Relaxed point defects in Zn2TeSe (R3m)

Each is one defect in a periodic cell, named by the atoms that it adds and removes. Nearby atoms may have rearranged, and its site needn't be the most stable one. Unless it was free, the lattice is the bulk crystal's, which may come from another functional.

Sb in place of one Zn atom (SbSe12Te12Zn23, atomic moments summing to 0.5 μB), relaxed in HSE06:
48
Lattice="-8.3426 2.4083 -6.8054 -2.0857 -8.4291 -6.8054 -10.4283 1.2042 6.8054" pbc="T T T"
Se -10.465 -6.056 -11.128
Zn -10.427 -3.675 -10.382
Te -4.207 -7.21 -7.756
Te -14.6 -3.623 -7.78
Te -6.206 -3.572 -7.809
Te -8.363 -0.033 -7.755
Te -10.455 -3.63 -7.732
Zn -8.298 -4.75 -6.85
Zn -4.159 -4.807 -6.785
Zn -10.453 -1.219 -6.776
Zn -8.445 2.359 -6.776
Zn -16.66 -4.821 -6.744
Zn -12.55 -4.821 -6.713
Se -7.91 -4.498 -4.449
Se -18.798 -1.303 -4.354
Se -14.559 -1.236 -4.379
Se -16.713 -4.794 -4.302
Se -12.597 -4.832 -4.301
Se -4.071 -4.794 -4.338
Se -10.457 -1.201 -4.328
Se -6.195 -1.092 -4.343
Se -12.53 2.423 -4.328
Sb -9.791 -6.357 -3.591
Zn -14.634 -5.983 -3.602
Zn -6.115 -6.001 -3.609
Zn -12.538 -2.481 -3.627
Zn -16.646 -2.382 -3.632
Zn -4.174 -2.388 -3.6
Zn -8.29 -2.21 -3.626
Zn -14.579 1.124 -3.605
Zn -10.477 1.188 -3.585
Zn -6.271 1.26 -3.552
Te -12.525 -2.386 -0.977
Te -8.332 -2.437 -1.008
Te -4.171 -2.395 -0.961
Te -14.598 1.227 -0.968
Te -10.445 1.216 -0.942
Te -6.294 1.223 -0.891
Te -10.457 -6.033 -0.827
Zn -6.246 -3.625 -0.019
Zn -10.448 -3.543 0.002
Zn -8.394 -0.055 -0.013
Zn -16.673 0.021 0.012
Zn -12.527 0.006 0.02
Zn -4.194 0.003 0.026
Se -8.46 -0.455 2.404
Se -12.546 0.014 2.473
Zn -10.612 -1.355 3.228

Sb in place of one Zn atom (SbSe12Te12Zn23, charge -1), relaxed in HSE06:
48
Lattice="-8.3426 2.4083 -6.8054 -2.0857 -8.4291 -6.8054 -10.4283 1.2042 6.8054" pbc="T T T"
Se -10.43 -6.085 -11.155
Zn -10.389 -3.712 -10.376
Te -4.19 -7.219 -7.767
Te -14.623 -3.626 -7.793
Te -6.213 -3.595 -7.818
Te -8.397 -0.059 -7.787
Te -10.457 -3.669 -7.723
Zn -8.29 -4.79 -6.833
Zn -10.471 -1.242 -6.774
Zn -6.285 -1.203 -6.813
Zn -8.404 2.344 -6.82
Zn -16.65 -4.862 -6.67
Zn -12.594 -4.823 -6.702
Zn -14.62 -1.251 -6.723
Se -7.873 -4.57 -4.441
Se -18.806 -1.343 -4.391
Se -6.231 -1.121 -4.353
Se -12.313 2.49 -4.363
Se -12.675 -4.815 -4.31
Se -3.992 -4.761 -4.349
Se -10.489 -1.261 -4.329
Se -14.601 -1.074 -4.332
Se -16.755 -4.773 -4.247
Sb -9.77 -6.507 -3.698
Zn -12.728 -2.469 -3.707
Zn -16.578 -2.321 -3.672
Zn -14.67 -5.958 -3.622
Zn -6.002 -5.96 -3.624
Zn -4.2 -2.378 -3.586
Zn -8.324 -2.29 -3.649
Zn -10.397 1.11 -3.587
Zn -6.276 1.226 -3.531
Zn -14.493 2.265 -3.258
Te -8.334 -2.485 -1.033
Te -12.511 -2.417 -1.026
Te -10.401 -6.116 -0.918
Te -4.206 -2.426 -0.948
Te -14.578 1.192 -0.89
Te -10.431 1.206 -0.949
Te -6.326 1.172 -0.859
Zn -10.453 -3.628 -0.051
Zn -14.571 -3.599 0.007
Zn -8.445 -0.128 0.034
Zn -12.484 -0.048 0.019
Zn -4.181 -0.011 0.004
Se -8.517 -0.647 2.385
Se -12.598 0.025 2.471
Zn -10.678 -1.365 3.172
